Relaxed surfaces of MgScPt2 (Fm-3m)

Miller indices refer to the conventional cell with roughly a = 6.4 Å. A slab's termination, or an adsorbate's site, needn't be the most stable one. Unless it was free, the lattice is the bulk crystal's, which may come from another functional.

A (110) slab (4 Mg, 8 Pt and 4 Sc atoms), relaxed in RPBE:
16
Lattice="4.6249 0 0 0 6.5405 0 0 0 21.8373" pbc="T T F"
Mg 0 0 7.326
Sc 0 3.27 7.495
Pt 2.312 1.611 7.595
Pt 2.312 4.93 7.595
Pt 0 1.644 9.747
Pt 0 4.897 9.747
Sc 2.312 0 9.757
Mg 2.312 3.27 9.768
Mg 0 0 12.069
Pt 2.312 1.627 12.09
Sc 0 3.27 12.08
Pt 2.312 4.914 12.09
Pt 0 1.66 14.242
Pt 0 4.881 14.242
Sc 2.312 0 14.342
Mg 2.312 3.27 14.511

A (110) slab with H added as an adsorbate (1 H, 8 Mg, 16 Pt and 8 Sc atoms), relaxed in RPBE with the first 16 atoms held:
33
Lattice="4.6249 6.5405 0 -4.6249 6.5405 0 0 0 21.8373" pbc="T T F"
Mg 0 0 6.076
Mg 0 6.541 6.076
Sc 0 3.27 6.245
Sc 0 9.811 6.245
Pt -2.312 4.93 6.345
Pt 2.312 4.93 6.345
Pt -2.312 8.151 6.345
Pt 2.312 8.151 6.345
Pt 0 1.644 8.497
Mg -2.312 3.27 8.518
Mg 2.312 3.27 8.518
Pt 0 4.897 8.497
Sc -2.312 6.541 8.507
Sc 2.312 6.541 8.507
Pt 0 8.184 8.497
Pt 0 11.438 8.497
Sc -0.024 3.24 10.808
Pt 2.271 4.904 10.83
Mg -0.026 6.572 10.804
Pt -2.344 8.19 10.841
Pt 2.286 8.158 10.826
Sc -0.013 9.825 10.818
Mg -0.009 13.051 10.801
Pt -2.262 4.91 10.897
Pt -0.062 1.608 12.962
Pt -0.163 4.946 12.989
Pt -0.063 8.255 12.987
Pt -0.077 11.413 12.995
Sc 2.252 6.545 13.077
Sc -2.391 6.566 13.114
Mg 2.223 3.286 13.232
Mg 2.256 9.801 13.247
H 0.943 4.973 14.244

A (110) slab with H added as an adsorbate (1 H, 8 Mg, 16 Pt and 8 Sc atoms), relaxed in RPBE with the first 16 atoms held:
33
Lattice="4.6249 6.5405 0 -4.6249 6.5405 0 0 0 21.8373" pbc="T T F"
Mg 0 0 6.076
Mg 0 6.541 6.076
Sc 0 3.27 6.245
Sc 0 9.811 6.245
Pt -2.312 4.93 6.345
Pt 2.312 4.93 6.345
Pt -2.312 8.151 6.345
Pt 2.312 8.151 6.345
Pt 0 1.644 8.497
Mg -2.312 3.27 8.518
Mg 2.312 3.27 8.518
Pt 0 4.897 8.497
Sc -2.312 6.541 8.507
Sc 2.312 6.541 8.507
Pt 0 8.184 8.497
Pt 0 11.438 8.497
Mg 0 0 10.85
Sc 0 3.289 10.798
Pt -2.331 4.914 10.839
Pt 2.332 4.914 10.838
Mg 0 6.541 10.812
Pt -2.331 8.167 10.839
Pt 2.332 8.167 10.838
Sc 0 9.792 10.798
Pt 0 4.868 12.991
Pt 0 8.213 12.991
Pt 0 1.789 13.061
Sc -2.278 6.541 13.08
Sc 2.278 6.541 13.079
Pt 0 11.292 13.061
Mg -2.313 3.271 13.266
Mg 2.312 3.27 13.266
H 0 0 13.472

A (110) slab with H added as an adsorbate (1 H, 8 Mg, 16 Pt and 8 Sc atoms), relaxed in RPBE with the first 16 atoms held:
33
Lattice="4.6249 6.5405 0 -4.6249 6.5405 0 0 0 21.8373" pbc="T T F"
Mg 0 0 6.076
Mg 0 6.541 6.076
Sc 0 3.27 6.245
Sc 0 9.811 6.245
Pt -2.312 4.93 6.345
Pt 2.312 4.93 6.345
Pt -2.312 8.151 6.345
Pt 2.312 8.151 6.345
Pt 0 1.644 8.497
Mg -2.312 3.27 8.518
Mg 2.312 3.27 8.518
Pt 0 4.897 8.497
Sc -2.312 6.541 8.507
Sc 2.312 6.541 8.507
Pt 0 8.184 8.497
Pt 0 11.438 8.497
Sc 0 3.328 10.801
Pt -2.317 4.91 10.841
Pt 2.317 4.91 10.841
Mg 0 6.58 10.807
Sc 0 9.776 10.821
Mg 0 13.033 10.796
Pt -2.389 8.174 10.86
Pt 2.389 8.174 10.86
Pt 0 1.577 13.037
Pt 0 4.96 12.964
Pt 0 8.198 13.008
Pt 0 11.337 12.986
Sc -2.338 6.523 13.101
Sc 2.338 6.523 13.101
Mg -2.276 3.258 13.235
Mg 2.276 3.258 13.235
H 0 1.577 14.65

A (110) slab with CO added as an adsorbate (1 C, 8 Mg, 1 O, 16 Pt and 8 Sc atoms), relaxed in RPBE with the first 16 atoms held:
34
Lattice="4.6249 6.5405 0 -4.6249 6.5405 0 0 0 21.8373" pbc="T T F"
Mg 0 0 6.076
Mg 0 6.541 6.076
Sc 0 3.27 6.245
Sc 0 9.811 6.245
Pt -2.312 4.93 6.345
Pt 2.312 4.93 6.345
Pt -2.312 8.151 6.345
Pt 2.312 8.151 6.345
Pt 0 1.644 8.497
Mg -2.312 3.27 8.518
Mg 2.312 3.27 8.518
Pt 0 4.897 8.497
Sc -2.312 6.541 8.507
Sc 2.312 6.541 8.507
Pt 0 8.184 8.497
Pt 0 11.438 8.497
Sc 0.005 3.311 10.772
Pt 2.356 4.944 10.826
Mg 0.004 6.541 10.821
Pt 2.356 8.137 10.826
Sc 0.005 9.77 10.772
Pt -2.339 4.918 10.888
Mg -4.589 6.541 10.901
Pt -2.339 8.163 10.888
Pt 0.06 4.894 12.983
Pt 0.06 8.187 12.983
Pt 0.013 1.911 13.062
Sc 2.377 6.541 13.14
Pt 0.013 11.17 13.062
Mg -2.281 3.266 13.226
Sc -2.176 6.541 13.24
Mg -2.281 9.815 13.226
C -4.603 6.541 13.958
O -3.621 6.541 14.805

A (110) slab with CO added as an adsorbate (1 C, 8 Mg, 1 O, 16 Pt and 8 Sc atoms), relaxed in RPBE with the first 16 atoms held:
34
Lattice="4.6249 6.5405 0 -4.6249 6.5405 0 0 0 21.8373" pbc="T T F"
Mg 0 0 6.076
Mg 0 6.541 6.076
Sc 0 3.27 6.245
Sc 0 9.811 6.245
Pt -2.312 4.93 6.345
Pt 2.312 4.93 6.345
Pt -2.312 8.151 6.345
Pt 2.312 8.151 6.345
Pt 0 1.644 8.497
Mg -2.312 3.27 8.518
Mg 2.312 3.27 8.518
Pt 0 4.897 8.497
Sc -2.312 6.541 8.507
Sc 2.312 6.541 8.507
Pt 0 8.184 8.497
Pt 0 11.438 8.497
Mg 0 0.009 10.826
Sc 0 3.297 10.81
Mg 0 6.516 10.798
Pt -2.317 8.167 10.821
Pt 2.317 8.167 10.821
Sc 0 9.782 10.797
Pt -2.385 4.907 10.898
Pt 2.385 4.907 10.898
Pt 0 1.721 12.959
Pt 0 4.896 13
Pt 0 8.185 12.96
Sc -2.266 6.589 13.087
Sc 2.266 6.589 13.087
Mg -2.299 3.267 13.214
Mg 2.299 3.267 13.214
Pt 0 11.453 13.202
C 0 11.66 15.083
O 0 11.715 16.249
